Relaxed point defects in BN4S4F3 (P21/c)

Each is one defect in a periodic cell, named by the atoms that it adds and removes. Nearby atoms may have rearranged, and its site needn't be the most stable one. Unless it was free, the lattice is the bulk crystal's, which may come from another functional.

One B vacancy (B7F24N32S32, charge -1), loosely relaxed in r2SCAN+rVV10:
95
Lattice="5.9682 0 -10.589 6.8904 -10.1225 -0.0413 -6.8904 -10.1225 0.0413" pbc="T T T"
F 0.45 -8.93 -10.06
S 8.71 -6.739 -10.118
S 2.176 -6.67 -10.019
N 7.742 -15.959 -9.799
N 7.656 -5.597 -9.812
S 7.904 -10.74 -9.656
F 5.846 -8.203 -9.684
S 0.84 -10.628 -9.625
N -0.588 -11.061 -9.184
N 9.653 -7.244 -8.995
S 6.459 -16.056 -8.874
N 6.453 -10.414 -8.92
N 3.108 -6.993 -8.832
S 6.441 -5.312 -8.839
N 9.068 -10.567 -8.585
N 1.978 -10.449 -8.582
S 5.581 -11.772 -8.524
B 6.097 -8.939 -8.518
F 3.907 -14.285 -8.318
F 3.733 -3.94 -8.241
F 1.749 -13.493 -8.061
F 8.404 -13.452 -8.057
S -1.51 -11.305 -7.918
F 7.193 -8.353 -7.864
F 4.994 -8.995 -7.678
F -1.852 -9.543 -7.554
S 3.144 -16.991 -7.459
B 2.827 -14.125 -7.446
B 2.639 -3.871 -7.382
N 6.621 -16.02 -7.337
F 0.917 -8.588 -7.255
S 3.294 -6.626 -7.302
N 6.632 -5.477 -7.312
S 2.148 -9.892 -7.078
N 2.376 -15.588 -7.024
N 5.908 -12.206 -7.042
S 9.194 -10.42 -7.047
N 2.306 -5.339 -6.939
N -0.84 -11.9 -6.683
F 3.194 -13.436 -6.295
S 0.935 -15.812 -6.24
S 0.873 -5.73 -6.205
F 2.928 -3.112 -6.237
N 7.927 -10.66 -6.142
N 1.615 -10.77 -5.952
S 6.84 -11.786 -5.882
S 0.267 -11.597 -5.542
S -1.009 -8.827 -4.822
S 5.753 -8.414 -4.703
F 2.895 -17.006 -4.448
S 5.086 -14.552 -4.441
N -2.276 -9.685 -4.404
N 4.614 -9.458 -4.367
F 2.974 -6.846 -4.401
S 5.102 -4.365 -4.408
N 3.635 -14.827 -3.685
N -0.107 -8.218 -3.716
N 3.653 -4.653 -3.654
N 6.759 -8.008 -3.597
S -3.494 -9.729 -3.419
B 3.224 -16.293 -3.288
N -0.61 -14.646 -3.307
S 2.811 -13.446 -3.275
S 3.445 -9.645 -3.321
N -0.63 -4.599 -3.333
F 7.723 -11.135 -3.235
B 3.231 -6.108 -3.241
S 2.836 -3.268 -3.234
F 5.547 -11.824 -2.876
F -1.245 -11.851 -2.694
F 0.965 -11.16 -2.68
F -2.573 -6.794 -2.634
F 4.285 -6.72 -2.546
F 2.138 -16.196 -2.421
F 2.096 -6 -2.441
B 6.712 -11.299 -2.29
S 0.16 -8.418 -2.153
S 0.301 -18.589 -2.098
B -0.223 -11.229 -1.96
N -3.291 -9.586 -1.893
S -0.449 -14.773 -1.772
N 3.152 -13.045 -1.779
N 3.755 -9.582 -1.802
S -0.465 -4.73 -1.803
N -3.732 -13.015 -1.689
N 6.387 -9.863 -1.732
N -0.649 -9.768 -1.61
F 0.222 -2.016 -1.221
N -1.703 -4.473 -0.857
N -1.699 -14.571 -0.829
F -0.045 -11.954 -0.77
S 5.025 -9.584 -0.837
S -2.094 -9.482 -0.842
S 4.095 -13.476 -0.63
S -2.812 -13.479 -0.534

One B vacancy (B7F24N32S32, charge -3), loosely relaxed in r2SCAN+rVV10:
95
Lattice="5.9682 0 -10.589 6.8904 -10.1225 -0.0413 -6.8904 -10.1225 0.0413" pbc="T T T"
S 1.993 -6.52 -10.143
S 8.866 -6.736 -9.998
N 7.363 -16.351 -9.804
S 7.919 -10.882 -9.764
F 5.918 -8.414 -9.757
N 7.671 -5.7 -9.757
S 1.181 -10.556 -9.526
N 6.547 -10.565 -8.885
N 3.053 -6.919 -8.928
S 6.374 -5.535 -8.864
S 6.157 -16.177 -8.849
N 9.188 -10.82 -8.803
N -0.228 -10.231 -8.751
N 9.73 -7.264 -8.831
N 2.401 -10.624 -8.506
B 6.177 -9.08 -8.548
S -1.064 -11.604 -8.439
F 3.745 -14.335 -8.333
S 5.759 -11.894 -8.284
F 8.483 -13.519 -8.176
F 3.771 -4.149 -8.056
F 1.644 -13.462 -7.971
F 7.267 -8.463 -7.926
F 5.066 -9.101 -7.718
B 2.706 -14.197 -7.408
S 2.987 -6.855 -7.418
B 2.566 -4.048 -7.355
F 4.432 -18.686 -7.344
N 6.314 -15.873 -7.339
S 9.57 -10.674 -7.321
N 6.477 -5.651 -7.32
S 3.092 -17.128 -7.248
N 2.214 -15.597 -7
N -0.795 -12.133 -6.969
S 2.627 -10.681 -6.969
N 2.058 -5.458 -6.976
F 1.733 -7.888 -6.929
N 6.179 -12.105 -6.762
F 3.165 -13.502 -6.265
S 0.809 -15.84 -6.24
N 8.413 -10.652 -6.238
S 0.615 -5.57 -6.215
F 2.775 -3.286 -6.178
N 1.362 -10.776 -5.996
S 0.191 -11.848 -5.796
S 7.206 -11.55 -5.745
S -1.065 -8.485 -4.883
S 5.975 -8.681 -4.715
N -2.19 -9.546 -4.518
F 2.992 -16.923 -4.404
S 5.163 -14.5 -4.397
F 2.75 -6.793 -4.418
S 5.051 -4.371 -4.443
N 4.591 -9.378 -4.301
N -0.131 -8.041 -3.72
N 3.61 -4.652 -3.676
N 3.714 -14.746 -3.629
S -3.437 -9.685 -3.572
N 7.069 -8.314 -3.54
N -0.654 -14.586 -3.34
S 3.45 -9.644 -3.293
B 3.18 -6.119 -3.283
N -0.551 -4.551 -3.288
B 3.259 -16.193 -3.244
S 2.904 -13.368 -3.185
S 2.785 -3.282 -3.245
F 5.782 -11.852 -2.782
F -1.362 -11.808 -2.753
F 0.87 -11.223 -2.774
F 4.293 -6.755 -2.741
F 1.08 -1.01 -2.737
F -2.58 -6.708 -2.522
F 2.126 -16.069 -2.446
F 2.151 -6.003 -2.343
S 0.198 -8.398 -2.216
S 0.381 -18.617 -2.011
B 6.804 -11.268 -2.005
B -0.308 -11.216 -2.04
N -3.269 -9.52 -2.041
S -0.474 -14.723 -1.811
N 3.696 -9.76 -1.766
S -0.388 -4.685 -1.758
N -3.798 -13.059 -1.686
N -0.661 -9.73 -1.721
N 3.201 -13.057 -1.649
N 6.377 -9.87 -1.51
F -0.625 -17.591 -1.103
S -2.1 -9.369 -0.973
N -1.728 -14.582 -0.862
F 0.158 -1.983 -0.864
F -0.164 -11.914 -0.828
N -1.627 -4.496 -0.809
S 4.939 -9.751 -0.722
S 4.102 -13.599 -0.51
S -2.878 -13.543 -0.539

One B vacancy (B7F24N32S32, charge -2, atomic moments summing to 0.6 μB), loosely relaxed in r2SCAN+rVV10:
95
Lattice="5.9682 0 -10.589 6.8904 -10.1225 -0.0413 -6.8904 -10.1225 0.0413" pbc="T T T"
S 1.964 -6.659 -10.102
S 8.852 -6.739 -10.02
N 7.368 -16.433 -9.757
N 7.667 -5.696 -9.763
S 7.905 -10.866 -9.747
F 5.881 -8.4 -9.725
S 1.229 -10.536 -9.519
N 6.53 -10.556 -8.872
N 9.715 -7.268 -8.852
N 3.035 -7.014 -8.909
S 6.378 -5.518 -8.863
S 6.127 -16.346 -8.812
N 9.176 -10.797 -8.793
N -0.175 -10.176 -8.758
N 2.446 -10.627 -8.499
B 6.162 -9.069 -8.524
S -1.065 -11.509 -8.433
F 3.778 -14.369 -8.319
S 5.748 -11.898 -8.3
F 8.494 -13.563 -8.225
F 3.779 -4.201 -8.108
F 1.68 -13.474 -7.974
F 7.261 -8.46 -7.913
F 5.065 -9.097 -7.672
F 4.482 -18.69 -7.391
B 2.73 -14.218 -7.405
S 2.977 -6.879 -7.394
B 2.586 -4.071 -7.404
S 3.095 -17.136 -7.268
N 6.318 -15.981 -7.314
S 9.55 -10.642 -7.309
N 6.485 -5.639 -7.319
N 2.228 -15.62 -7.002
N -0.791 -12.081 -6.983
S 2.666 -10.705 -6.962
N 2.059 -5.491 -7.006
F 1.749 -7.903 -6.875
N 6.185 -12.162 -6.794
F 3.189 -13.525 -6.26
S 0.818 -15.845 -6.241
N 8.39 -10.681 -6.225
S 0.611 -5.557 -6.244
F 2.789 -3.314 -6.233
N 1.406 -10.801 -5.99
S 0.206 -11.847 -5.808
S 7.217 -11.637 -5.763
S -1.084 -8.502 -4.893
S 5.948 -8.641 -4.696
N -2.21 -9.559 -4.532
F 2.98 -16.933 -4.372
S 5.132 -14.482 -4.374
F 2.76 -6.783 -4.437
S 5.061 -4.364 -4.443
N 4.585 -9.344 -4.297
N -0.149 -8.043 -3.734
N 3.616 -4.645 -3.682
N 3.686 -14.748 -3.611
S -3.448 -9.696 -3.575
N 7.031 -8.254 -3.529
N -0.648 -14.571 -3.337
S 3.44 -9.62 -3.287
B 3.183 -6.109 -3.292
N -0.576 -4.54 -3.277
S 2.798 -3.27 -3.253
B 3.249 -16.203 -3.216
S 2.881 -13.361 -3.197
F -1.347 -11.8 -2.762
F 5.756 -11.823 -2.776
F 0.883 -11.206 -2.779
F 1.054 -0.984 -2.756
F 4.292 -6.754 -2.746
F -2.582 -6.701 -2.494
F 2.123 -16.078 -2.406
F 2.146 -5.995 -2.364
S 0.183 -8.381 -2.225
S 0.374 -18.604 -2.005
B 6.792 -11.254 -2.012
B -0.297 -11.206 -2.047
N -3.27 -9.525 -2.045
S -0.473 -14.693 -1.807
N 3.7 -9.708 -1.755
N -3.796 -13.051 -1.691
N 3.202 -13 -1.683
N -0.661 -9.72 -1.729
S -0.407 -4.678 -1.747
N 6.369 -9.839 -1.518
F -0.591 -17.564 -1.09
S -2.101 -9.373 -0.976
N -1.727 -14.565 -0.857
F 0.154 -1.958 -0.87
F -0.153 -11.899 -0.832
N -1.653 -4.454 -0.806
S 4.934 -9.717 -0.719
S -2.882 -13.53 -0.538
S 4.13 -13.49 -0.54

One N vacancy (B8F24N31S32, charge +1), loosely relaxed in r2SCAN+rVV10:
95
Lattice="5.9682 0 -10.589 6.8904 -10.1225 -0.0413 -6.8904 -10.1225 0.0413" pbc="T T T"
S 8.765 -6.727 -10.132
S 1.863 -6.799 -9.96
N 7.642 -5.649 -9.819
F 5.896 -18.464 -9.677
N 7.636 -15.834 -9.72
S 8.042 -10.815 -9.693
F 5.911 -8.33 -9.697
S 1.175 -10.79 -9.623
N 9.695 -7.205 -8.99
N -0.269 -10.513 -8.859
N 6.607 -10.514 -8.92
S 6.393 -5.466 -8.866
S 6.396 -15.63 -8.756
N 2.841 -7.239 -8.842
N 9.244 -10.688 -8.656
N 2.36 -10.665 -8.568
S 5.779 -11.883 -8.482
B -0.699 -9.056 -8.466
B 6.202 -9.048 -8.525
S 5.796 -1.772 -8.499
F 3.821 -4.115 -8.277
F 3.866 -14.213 -8.163
F 8.543 -13.507 -8.043
F 1.696 -13.472 -7.943
F 7.284 -8.43 -7.885
F 0.37 -8.427 -7.811
F 5.093 -9.132 -7.688
F -1.813 -9.155 -7.636
S 3.139 -16.974 -7.444
B 2.753 -3.997 -7.39
B 2.757 -14.142 -7.337
S 3.17 -6.833 -7.346
N 6.567 -5.61 -7.337
N 6.595 -15.73 -7.223
S 9.445 -10.557 -7.128
N 2.322 -15.601 -6.981
N -0.779 -12.293 -6.958
N 6.115 -12.247 -6.975
S 2.537 -10.555 -7.035
N 2.344 -5.451 -6.951
F 3.104 -3.266 -6.25
S 0.859 -15.873 -6.246
N 8.209 -10.726 -6.154
S 0.917 -5.728 -6.154
F 3.069 -13.457 -6.124
N 1.291 -10.773 -6.085
S 0.155 -11.846 -5.806
S 7.073 -11.784 -5.845
S -1.001 -8.514 -4.777
S 5.835 -8.413 -4.767
N -2.137 -9.583 -4.472
N 4.707 -9.481 -4.475
F 2.923 -17.005 -4.379
S 4.928 -14.168 -4.401
F 2.944 -6.843 -4.406
S 5.092 -4.378 -4.37
N -0.106 -8.01 -3.613
N 6.734 -7.928 -3.596
N 3.631 -4.652 -3.637
S 3.173 -13.365 -3.473
S -3.372 -9.806 -3.514
S 3.442 -9.671 -3.546
N -0.888 -4.453 -3.307
N -0.644 -14.633 -3.237
B 3.194 -6.108 -3.239
S 2.803 -3.27 -3.247
B 3.054 -16.659 -3.113
F 7.763 -10.991 -2.968
F 0.932 -11.165 -2.88
F -1.278 -11.822 -2.704
F 5.609 -11.794 -2.71
F 4.237 -6.726 -2.539
F -2.652 -6.642 -2.49
F 2.045 -5.996 -2.454
F 2.036 -16.191 -2.426
B -0.186 -11.231 -2.054
B 6.689 -11.132 -2.095
S 0.233 -8.38 -2.109
S 0.109 -18.422 -2.031
N -3.209 -9.579 -1.982
N 3.594 -9.575 -2.009
N 3.228 -13.326 -1.918
S -0.454 -4.578 -1.823
S -0.517 -14.744 -1.698
N -3.803 -13 -1.696
N -0.58 -9.753 -1.667
N 6.213 -9.698 -1.689
F 0.077 -11.944 -0.88
S 4.758 -9.456 -0.931
S -2.024 -9.429 -0.924
F 0.155 -1.723 -0.909
N -1.78 -14.538 -0.776
N -1.48 -4.144 -0.722
S 3.995 -13.611 -0.608
S -2.902 -13.449 -0.518

One N vacancy (B8F24N31S32, charge -1), loosely relaxed in r2SCAN+rVV10:
95
Lattice="5.9682 0 -10.589 6.8904 -10.1225 -0.0413 -6.8904 -10.1225 0.0413" pbc="T T T"
S 8.803 -6.789 -10.103
S 1.971 -6.76 -10.034
N 7.694 -5.684 -9.86
F 6.064 -18.424 -9.76
N 7.746 -15.796 -9.769
S 1.204 -10.785 -9.666
S 8.072 -10.778 -9.635
F 5.901 -8.326 -9.647
N -0.24 -10.491 -8.895
N 6.636 -10.498 -8.86
N 2.888 -7.228 -8.876
N 9.716 -7.221 -8.929
S 6.424 -5.459 -8.948
S 6.488 -15.596 -8.838
N 2.384 -10.653 -8.608
N 9.262 -10.651 -8.583
S 5.818 -11.878 -8.456
B -0.648 -9.022 -8.527
B 6.193 -9.038 -8.489
S 5.828 -1.728 -8.469
F 3.852 -14.209 -8.212
F 3.906 -4.1 -8.187
F 1.667 -13.471 -8.063
F 8.612 -13.499 -8.044
F 5.07 -19.211 -7.827
F 0.394 -8.425 -7.807
F 7.258 -8.407 -7.823
F 5.081 -9.152 -7.654
S 3.122 -16.937 -7.384
B 2.729 -14.1 -7.397
S 3.194 -6.842 -7.37
N 6.562 -5.553 -7.411
B 2.793 -4.003 -7.354
N 6.637 -15.723 -7.302
S 2.574 -10.516 -7.079
S 9.449 -10.519 -7.051
N 2.288 -15.554 -7.005
N 6.142 -12.261 -6.951
N 2.369 -5.461 -6.961
N -0.758 -12.173 -6.904
S 0.821 -15.818 -6.277
F 3.009 -13.373 -6.232
S 0.923 -5.751 -6.198
F 3.089 -3.283 -6.189
N 1.342 -10.671 -6.102
N 8.206 -10.724 -6.096
S 7.081 -11.799 -5.805
S 0.176 -11.684 -5.764
S 5.718 -8.479 -4.782
S -1.14 -8.325 -4.737
N -2.501 -9.018 -4.458
S 4.987 -14.469 -4.426
N 4.57 -9.515 -4.423
F 2.929 -6.86 -4.397
S 5.16 -4.451 -4.362
F 2.565 -16.798 -4.34
N -0.022 -8.142 -3.676
N 6.74 -8.06 -3.695
N 3.541 -14.693 -3.645
N 3.691 -4.698 -3.64
S 3.387 -9.671 -3.379
N -0.706 -4.589 -3.354
S -3.282 -9.843 -3.306
S 2.86 -3.312 -3.266
B 3.085 -16.143 -3.225
N -0.576 -14.729 -3.234
S 2.775 -13.302 -3.179
B 3.237 -6.145 -3.234
F 0.918 -1.122 -2.872
F 5.591 -11.845 -2.757
F -1.171 -12.018 -2.686
F 0.966 -11.18 -2.657
F -2.685 -6.687 -2.702
F 4.307 -6.786 -2.588
F 2.14 -6.016 -2.392
S 0.285 -18.568 -2.184
F 2.111 -16.001 -2.23
B 6.687 -11.275 -2.095
S 0.142 -8.455 -2.077
B -0.244 -11.25 -1.954
N 3.697 -9.564 -1.869
S -0.529 -4.802 -1.83
S -0.465 -14.82 -1.693
N -3.761 -13.048 -1.715
N 3.144 -12.98 -1.667
N -0.782 -9.816 -1.731
N 6.342 -9.79 -1.716
S -2.398 -9.533 -1.436
S 4.943 -9.452 -0.887
N -1.755 -4.534 -0.862
F 0.032 -1.872 -0.873
N -1.746 -14.597 -0.797
F -0.04 -11.912 -0.719
S 4.08 -13.525 -0.561
S -2.856 -13.492 -0.543

One S vacancy (B8F24N32S31, charge -2), loosely relaxed in r2SCAN+rVV10:
95
Lattice="5.9682 0 -10.589 6.8904 -10.1225 -0.0413 -6.8904 -10.1225 0.0413" pbc="T T T"
S 1.884 -6.71 -9.982
S 8.84 -6.729 -10.038
N 7.675 -5.699 -9.761
F 5.783 -18.435 -9.689
N 7.56 -15.866 -9.677
S 8.082 -10.836 -9.707
S 1.084 -10.73 -9.724
F 5.933 -8.342 -9.729
N 6.634 -10.523 -8.95
N -0.357 -10.495 -8.931
N 9.772 -7.162 -8.875
N 2.806 -7.203 -8.842
S 6.418 -5.494 -8.827
S 6.373 -15.649 -8.68
N 2.289 -10.566 -8.688
S 5.779 -11.89 -8.56
N 9.249 -10.668 -8.636
B 6.215 -9.063 -8.562
B -0.779 -9.045 -8.503
S 5.738 -1.763 -8.536
F 3.865 -14.158 -8.2
F 1.664 -13.474 -8.114
F 8.587 -13.514 -8.028
F 3.9 -4.069 -8.025
F 0.3 -8.421 -7.862
F 7.282 -8.436 -7.901
F 5.096 -9.155 -7.738
F -1.867 -9.16 -7.639
B 2.733 -14.036 -7.39
S 3.167 -16.87 -7.325
S 3.141 -6.834 -7.323
N 6.594 -5.567 -7.29
B 2.738 -3.998 -7.267
S 2.478 -10.441 -7.155
N 6.567 -15.705 -7.143
N 6.088 -12.304 -7.059
S 9.386 -10.542 -7.097
N 2.325 -15.49 -6.954
N -0.793 -12.255 -6.991
N 2.326 -5.452 -6.877
F 2.974 -13.247 -6.272
S 0.886 -15.762 -6.181
N 8.126 -10.77 -6.17
N 1.254 -10.68 -6.183
S 0.895 -5.691 -6.064
F 2.947 -3.252 -6.09
S 7.02 -11.874 -5.904
S 0.161 -11.779 -5.867
S -1.027 -8.442 -4.778
S 5.794 -8.383 -4.825
N 4.677 -9.478 -4.582
N -2.13 -9.541 -4.476
S 5.06 -4.372 -4.359
F 2.687 -17.245 -4.343
F 3.004 -6.866 -4.329
S 4.902 -14.304 -4.065
N 3.653 -15.122 -3.977
N 6.695 -7.906 -3.657
S 3.466 -9.77 -3.607
N -0.087 -7.966 -3.64
N 3.633 -4.666 -3.564
S -3.373 -9.785 -3.535
B 3.209 -16.41 -3.313
N -0.609 -14.623 -3.3
F 5.886 -11.564 -3.164
B 3.233 -6.125 -3.162
S 2.789 -3.308 -3.117
F 0.896 -11.054 -2.996
N -0.764 -4.346 -3.035
F -1.262 -11.815 -2.706
F -2.611 -6.988 -2.661
F 1.152 -0.836 -2.717
F 4.291 -6.715 -2.458
F 2.187 -16.188 -2.367
F 2.09 -6.041 -2.373
B 6.768 -11.11 -2.2
S 0.152 -18.383 -2.109
B -0.166 -11.164 -2.112
N 3.661 -9.635 -2.082
S 0.22 -8.329 -2.132
N -3.223 -9.657 -2.002
S -0.369 -14.734 -1.777
N -0.595 -9.711 -1.708
N 6.302 -9.68 -1.72
N -3.729 -13.056 -1.581
N 3.756 -12.701 -1.49
S -0.645 -4.937 -1.535
F 0.181 -11.872 -0.952
S 4.817 -9.489 -1.005
F -0.084 -1.815 -1.037
S -2.048 -9.459 -0.944
N -1.588 -14.529 -0.788
N -1.976 -4.925 -0.669
S 3.748 -13.865 -0.593
S -2.744 -13.493 -0.465

One S vacancy (B8F24N32S31, charge -1, atomic moments summing to 0.7 μB), loosely relaxed in r2SCAN+rVV10:
95
Lattice="5.9682 0 -10.589 6.8904 -10.1225 -0.0413 -6.8904 -10.1225 0.0413" pbc="T T T"
S 1.891 -6.71 -10.013
S 8.807 -6.712 -10.026
F 5.75 -18.439 -9.667
N 7.608 -15.82 -9.722
S 1.063 -10.748 -9.73
F 5.989 -8.336 -9.704
N 7.651 -5.674 -9.726
S 8.14 -10.804 -9.64
N -0.362 -10.495 -8.921
N 6.672 -10.519 -8.922
N 2.829 -7.181 -8.871
N 9.765 -7.142 -8.882
S 6.387 -15.635 -8.745
N 2.275 -10.591 -8.706
S 6.437 -5.5 -8.722
S 5.816 -11.893 -8.557
N 9.284 -10.653 -8.543
B 6.244 -9.058 -8.531
B -0.784 -9.046 -8.486
S 5.747 -1.775 -8.536
F 3.909 -14.153 -8.307
F 1.716 -13.446 -8.151
F 3.88 -4.096 -8.136
F 8.587 -13.488 -8.022
F 0.312 -8.414 -7.879
F 7.294 -8.438 -7.842
F 5.104 -9.159 -7.738
F -1.851 -9.17 -7.599
B 2.809 -14.002 -7.458
S 3.148 -6.822 -7.354
S 3.211 -16.839 -7.348
B 2.761 -3.993 -7.318
N 6.586 -15.716 -7.213
S 2.482 -10.462 -7.178
N 6.686 -5.557 -7.195
N 6.103 -12.321 -7.058
N 2.412 -15.442 -6.978
N -0.769 -12.275 -7.001
S 9.39 -10.54 -7.003
N 2.33 -5.445 -6.918
F 3.102 -13.19 -6.371
N 1.259 -10.682 -6.203
F 3.046 -3.264 -6.151
S 1.015 -15.692 -6.128
N 8.116 -10.792 -6.102
S 0.892 -5.692 -6.123
S 7.003 -11.902 -5.874
S 0.184 -11.8 -5.874
S 5.842 -8.403 -4.794
S -1.105 -8.389 -4.719
N 4.726 -9.508 -4.574
N -2.146 -9.543 -4.403
F 3.03 -6.863 -4.377
S 5.093 -4.353 -4.392
F 2.705 -17.391 -4.295
N 3.284 -15.112 -3.99
S 4.119 -13.923 -3.592
S 3.48 -9.786 -3.643
N -0.14 -7.916 -3.604
N 6.725 -7.946 -3.61
N 3.668 -4.663 -3.601
S -3.376 -9.795 -3.443
B 3.057 -16.432 -3.306
N -0.584 -14.589 -3.328
N -1.139 -4.392 -3.251
B 3.273 -6.13 -3.207
S 2.824 -3.308 -3.155
F 5.793 -11.661 -3.041
F 0.912 -11.029 -3.017
F -1.231 -11.81 -2.667
F -2.688 -6.808 -2.578
F 1.078 -0.937 -2.589
F 4.337 -6.725 -2.519
F 2.006 -16.356 -2.35
F 2.137 -6.05 -2.41
S 0.15 -18.437 -2.062
B -0.124 -11.152 -2.104
B 6.685 -11.16 -2.098
N 3.612 -9.647 -2.108
S 0.237 -8.313 -2.118
N 3.543 -13.405 -2.013
N -3.19 -9.648 -1.917
S -0.568 -4.838 -1.871
S -0.339 -14.696 -1.808
N -0.558 -9.701 -1.686
N 6.236 -9.706 -1.688
N -3.7 -13.047 -1.62
F 0.265 -11.854 -0.954
S 4.748 -9.468 -1.007
S -1.989 -9.435 -0.89
F -0.229 -1.832 -0.91
N -1.562 -14.509 -0.819
S 4.028 -13.965 -0.636
N -1.436 -4.587 -0.572
S -2.714 -13.47 -0.504

One F vacancy (B8F23N32S32, charge +1), loosely relaxed in r2SCAN+rVV10:
95
Lattice="5.9682 0 -10.589 6.8904 -10.1225 -0.0413 -6.8904 -10.1225 0.0413" pbc="T T T"
S 8.834 -6.738 -10.067
S 1.97 -6.605 -10.127
N 7.696 -15.7 -9.852
N 7.675 -5.698 -9.79
S 1.097 -10.947 -9.734
F 5.969 -8.354 -9.699
S 8.102 -10.818 -9.638
F -0.359 -8.369 -9.277
N 2.831 -7.171 -8.964
S 6.435 -15.535 -8.911
N -0.344 -10.711 -8.865
N 6.642 -10.537 -8.909
N 9.755 -7.183 -8.895
S 6.411 -5.542 -8.855
N 2.261 -10.709 -8.692
B -0.868 -9.403 -8.618
S 5.796 -11.91 -8.522
N 9.258 -10.691 -8.545
B 6.212 -9.076 -8.523
S 5.727 -1.981 -8.377
F 3.855 -14.191 -8.164
F 1.653 -13.486 -8.059
F 3.864 -4.095 -8.12
F 8.549 -13.529 -8.044
F 7.257 -8.456 -7.827
F -1.831 -9.202 -7.734
F 5.059 -9.174 -7.743
N 6.583 -15.816 -7.394
B 2.72 -14.089 -7.367
S 3.134 -6.858 -7.436
S 3.134 -16.911 -7.34
N 6.57 -5.627 -7.317
B 2.718 -4.02 -7.326
S 2.497 -10.553 -7.17
N 6.069 -12.296 -7.008
S 9.366 -10.574 -7.002
N 2.315 -5.499 -6.969
N 2.297 -15.539 -6.946
N -0.754 -12.351 -6.839
S 0.859 -5.862 -6.276
S 0.845 -15.829 -6.195
F 2.964 -13.329 -6.211
N 1.265 -10.698 -6.19
N 8.101 -10.763 -6.084
F 2.96 -3.316 -6.143
S 0.219 -11.806 -5.765
S 6.966 -11.84 -5.829
S 5.82 -8.416 -4.8
S -1.093 -8.383 -4.691
N 4.681 -9.481 -4.506
F 2.939 -16.961 -4.412
S 5.058 -14.478 -4.416
N -2.202 -9.479 -4.402
F 2.893 -6.837 -4.395
S 5.028 -4.361 -4.401
N 3.622 -14.771 -3.644
S 3.435 -9.677 -3.554
N 6.746 -7.957 -3.647
N -0.129 -7.927 -3.568
N 3.609 -4.663 -3.605
S -3.444 -9.686 -3.44
N -0.646 -14.603 -3.339
N -0.634 -4.475 -3.333
B 3.212 -16.234 -3.246
S 2.801 -13.396 -3.216
B 3.205 -6.13 -3.222
S 2.794 -3.291 -3.167
F 7.789 -11.08 -2.866
F 0.908 -11.044 -2.925
F -1.269 -11.782 -2.72
F 5.591 -11.763 -2.724
F 4.299 -6.752 -2.605
F -2.61 -6.723 -2.535
F 2.087 -16.141 -2.428
F 2.11 -6.051 -2.368
S 0.194 -18.438 -2.104
B -0.192 -11.16 -2.075
B 6.659 -11.153 -2.064
S 0.201 -8.316 -2.067
N 3.608 -9.536 -2.024
N -3.248 -9.559 -1.91
S -0.423 -14.723 -1.815
S -0.435 -4.593 -1.803
N 3.133 -13.011 -1.715
N -0.611 -9.702 -1.663
N 6.26 -9.68 -1.664
N -3.747 -13.032 -1.626
S 4.783 -9.398 -0.963
F 0.122 -11.884 -0.919
S -2.041 -9.419 -0.88
N -1.648 -14.548 -0.828
N -1.671 -4.401 -0.833
F 0.026 -1.742 -0.832
S 4.082 -13.461 -0.576
S -2.779 -13.487 -0.504

One F vacancy (B8F23N32S32, charge -1), loosely relaxed in r2SCAN+rVV10:
95
Lattice="5.9682 0 -10.589 6.8904 -10.1225 -0.0413 -6.8904 -10.1225 0.0413" pbc="T T T"
S 1.946 -6.568 -10.184
S 8.77 -6.639 -10.085
N 7.601 -15.739 -9.918
N 7.634 -5.589 -9.757
S 1.155 -10.852 -9.728
S 8.051 -10.816 -9.654
F 6.015 -8.283 -9.688
F -0.382 -8.335 -9.331
S 6.354 -15.523 -8.984
N 2.807 -7.158 -9.026
N 9.733 -7.101 -8.955
N -0.33 -10.679 -8.885
N 6.617 -10.485 -8.892
S 6.393 -5.418 -8.786
N 2.308 -10.453 -8.688
B -0.881 -9.386 -8.681
N 9.237 -10.731 -8.587
S 5.722 -11.818 -8.47
B 6.251 -9.007 -8.511
S 5.704 -1.927 -8.372
F 3.854 -14.128 -8.217
F 3.769 -4.113 -8.102
F 8.459 -13.536 -8.022
F 1.68 -13.393 -7.971
F 5.01 -19.283 -7.875
F 7.332 -8.42 -7.837
F 5.115 -9.054 -7.706
N 6.453 -15.797 -7.458
S 3.085 -6.868 -7.479
S 3.163 -16.857 -7.4
B 2.764 -14.025 -7.352
N 6.598 -5.544 -7.256
B 2.617 -4.068 -7.315
S 9.416 -10.641 -7.05
S 2.498 -10.34 -7.138
N 2.342 -15.49 -6.962
N 6.028 -12.197 -6.96
N 2.2 -5.544 -7.008
N -0.828 -12.26 -6.79
S 0.728 -5.87 -6.321
S 0.911 -15.79 -6.176
F 3.095 -13.325 -6.19
N 8.173 -10.775 -6.092
N 1.337 -10.706 -6.144
F 2.854 -3.389 -6.11
S 6.976 -11.775 -5.807
S 0.169 -11.678 -5.733
S -1.046 -8.558 -4.748
S 5.869 -8.507 -4.743
F 3.038 -16.953 -4.495
S 5.135 -14.497 -4.413
N -2.254 -9.529 -4.424
N 4.676 -9.498 -4.432
F 2.901 -6.855 -4.433
S 5.019 -4.361 -4.435
N 3.685 -14.778 -3.655
N -0.087 -8.062 -3.632
N 6.812 -8.031 -3.602
N 3.61 -4.687 -3.628
S 3.447 -9.719 -3.472
N -0.649 -14.616 -3.381
S -3.474 -9.689 -3.436
B 3.271 -16.248 -3.305
B 3.214 -6.16 -3.261
N -0.568 -4.528 -3.313
S 2.83 -13.431 -3.199
S 2.772 -3.328 -3.192
F 7.781 -11.127 -2.876
F 0.937 -11.15 -2.773
F -1.278 -11.805 -2.708
F 5.586 -11.794 -2.674
F -2.572 -6.756 -2.577
F 4.311 -6.783 -2.645
F 2.116 -16.183 -2.526
F 2.12 -6.09 -2.401
S 0.234 -8.385 -2.105
S 0.253 -18.501 -2.044
B -0.224 -11.198 -2.005
B 6.678 -11.199 -2.031
S -0.431 -14.748 -1.854
N -3.26 -9.565 -1.909
N 3.627 -9.582 -1.936
S -0.387 -4.662 -1.78
N -3.765 -13.06 -1.654
N 3.149 -13.093 -1.677
N -0.62 -9.728 -1.637
N 6.293 -9.733 -1.605
N -1.664 -14.575 -0.877
S 4.822 -9.454 -0.883
S -2.058 -9.433 -0.864
F -0.018 -11.921 -0.818
N -1.619 -4.462 -0.815
F 0.076 -1.815 -0.833
S 4.095 -13.57 -0.545
S -2.79 -13.512 -0.539
